Relaxed structures: Au(001) on BaO-ended BaZrO3(001) (cubic perovskite structure)

The metal film is strained to fit the substrate, and the learned potential PET-MAD placed it. DFT then relaxed the substrate's upper half and the film's two nearest planes, with the rest of the film rigid.

The substrate's slab alone (10 Ba, 30 O and 10 Zr atoms), relaxed in r2SCAN+rVV10:
50
Lattice="4.1933 8.3866 0 -8.3866 4.1933 0 0 0 26.1466" pbc="T T F"
O -4.193 2.097 5.502
Zr -2.096 2.097 5.516
O 0 2.097 5.502
O -6.29 4.193 5.5
O -2.097 4.193 5.5
O 2.097 4.193 5.5
Zr -6.29 6.29 5.516
O -4.193 6.29 5.502
Zr -2.096 6.29 5.516
O 0 6.29 5.502
Zr 2.097 6.29 5.516
O -2.097 8.386 5.5
O 2.096 8.386 5.5
O -4.194 10.483 5.502
Zr -2.096 10.483 5.516
Ba 0 0 7.491
O -2.097 2.097 7.491
Ba -4.193 4.193 7.491
Ba 0 4.193 7.491
O -6.29 6.29 7.491
O -2.097 6.29 7.491
O 2.097 6.29 7.491
Ba -4.193 8.387 7.491
Ba 0 8.387 7.491
O -2.097 10.483 7.491
O -2.096 4.193 9.623
O -4.193 6.278 9.646
O -6.286 8.386 9.65
O -2.091 8.381 9.646
O -4.194 10.481 9.619
Zr -2.097 2.097 9.673
O 0 2.102 9.657
O -6.3 4.192 9.657
Zr -6.287 6.291 9.683
Zr -2.095 6.293 9.669
O 0.004 6.296 9.655
Zr 2.096 6.291 9.672
O 2.095 8.39 9.656
Zr -2.096 10.484 9.672
O -0.005 10.475 9.652
Ba -4.141 4.236 11.564
Ba -0.025 4.174 11.556
Ba -4.207 8.438 11.561
Ba -0.005 8.398 11.551
Ba -4.175 12.55 11.555
O -2.117 2.145 11.697
O -2.094 6.234 11.695
O -6.287 6.288 11.707
O 2.153 6.294 11.695
O -2.159 10.439 11.695

The substrate's slab alone (10 Ba, 30 O and 10 Zr atoms), relaxed in r2SCAN+rVV10:
50
Lattice="4.1933 8.3866 0 -8.3866 4.1933 0 0 0 26.1466" pbc="T T F"
O -4.193 2.097 5.502
Zr -2.096 2.097 5.516
O 0 2.097 5.502
O -6.29 4.193 5.5
O -2.097 4.193 5.5
O 2.097 4.193 5.5
Zr -6.29 6.29 5.516
O -4.193 6.29 5.502
Zr -2.096 6.29 5.516
O 0 6.29 5.502
Zr 2.097 6.29 5.516
O -2.097 8.386 5.5
O 2.096 8.386 5.5
O -4.194 10.483 5.502
Zr -2.096 10.483 5.516
Ba 0 0 7.491
O -2.097 2.097 7.491
Ba -4.193 4.193 7.491
Ba 0 4.193 7.491
O -6.29 6.29 7.491
O -2.097 6.29 7.491
O 2.097 6.29 7.491
Ba -4.193 8.387 7.491
Ba 0 8.387 7.491
O -2.097 10.483 7.491
O 0 2.095 9.643
O -6.29 4.193 9.643
O -2.096 4.193 9.643
O 2.097 4.193 9.643
O -4.193 6.289 9.643
O 0 6.289 9.643
O -2.096 8.386 9.643
O 2.097 8.386 9.643
O -4.193 10.482 9.643
O 0 10.482 9.643
Zr -2.098 2.1 9.67
Zr -6.291 6.294 9.67
Zr -2.098 6.294 9.67
Zr 2.095 6.294 9.67
Zr -2.098 10.487 9.67
Ba -0.007 0.018 11.556
Ba -4.2 4.212 11.556
Ba -0.007 4.212 11.556
Ba -4.2 8.405 11.556
Ba -0.007 8.405 11.556
O -2.09 2.081 11.696
O -6.284 6.274 11.696
O -2.091 6.274 11.696
O 2.103 6.274 11.696
O -2.09 10.467 11.696

The strained film alone (40 Au atoms), relaxed in r2SCAN+rVV10:
40
Lattice="4.1933 8.3866 0 -8.3866 4.1933 0 0 0 26.1466" pbc="T T F"
Au 1.187 3.439 14.055
Au -1.749 3.858 14.055
Au -4.684 4.278 14.055
Au -7.619 4.697 14.055
Au 1.606 6.374 14.055
Au -1.329 6.794 14.055
Au -4.265 7.213 14.055
Au 2.025 9.31 14.055
Au -0.91 9.729 14.055
Au -3.845 10.148 14.055
Au -0.489 2.183 15.998
Au -3.424 2.602 15.998
Au -0.069 5.118 15.998
Au -3.005 5.537 15.998
Au -5.94 5.957 15.998
Au 3.285 7.634 15.998
Au 0.35 8.053 15.998
Au -2.585 8.473 15.998
Au -5.521 8.892 15.998
Au -2.166 11.408 15.998
Au 1.193 3.445 17.975
Au -1.742 3.864 17.975
Au -4.677 4.284 17.975
Au -7.612 4.703 17.975
Au 1.613 6.38 17.975
Au -1.323 6.8 17.975
Au -4.258 7.219 17.975
Au 2.032 9.316 17.975
Au -0.903 9.735 17.975
Au -3.838 10.154 17.975
Au -0.484 2.187 20.025
Au -3.419 2.606 20.025
Au -0.065 5.122 20.025
Au -3 5.542 20.025
Au -5.935 5.961 20.025
Au 3.29 7.638 20.025
Au 0.355 8.058 20.025
Au -2.58 8.477 20.025
Au -5.516 8.896 20.025
Au -2.161 11.412 20.025
